Relaxed surfaces of TbMoSi (Pmmn)

Miller indices refer to the conventional cell with roughly a = 3.6 Å, b = 4.2 Å, c = 7.7 Å. A slab's termination, or an adsorbate's site, needn't be the most stable one. Unless it was free, the lattice is the bulk crystal's, which may come from another functional.

A (001) slab (4 Mo, 4 Si and 4 Tb atoms, net moment 0.2 μB), relaxed in r2SCAN:
12
Lattice="3.6485 0 0 0 4.1766 0 0 0 28.4582" pbc="T T F"
Tb 0 2.088 7.756
Si 1.824 0 8.683
Mo 1.824 2.088 10.3
Mo 0 0 10.464
Si 0 2.088 12.124
Tb 1.824 0 13.088
Tb 0 2.088 15.37
Si 1.824 0 16.334
Mo 1.824 2.088 17.994
Mo 0 0 18.158
Si 0 2.088 19.775
Tb 1.824 0 20.702
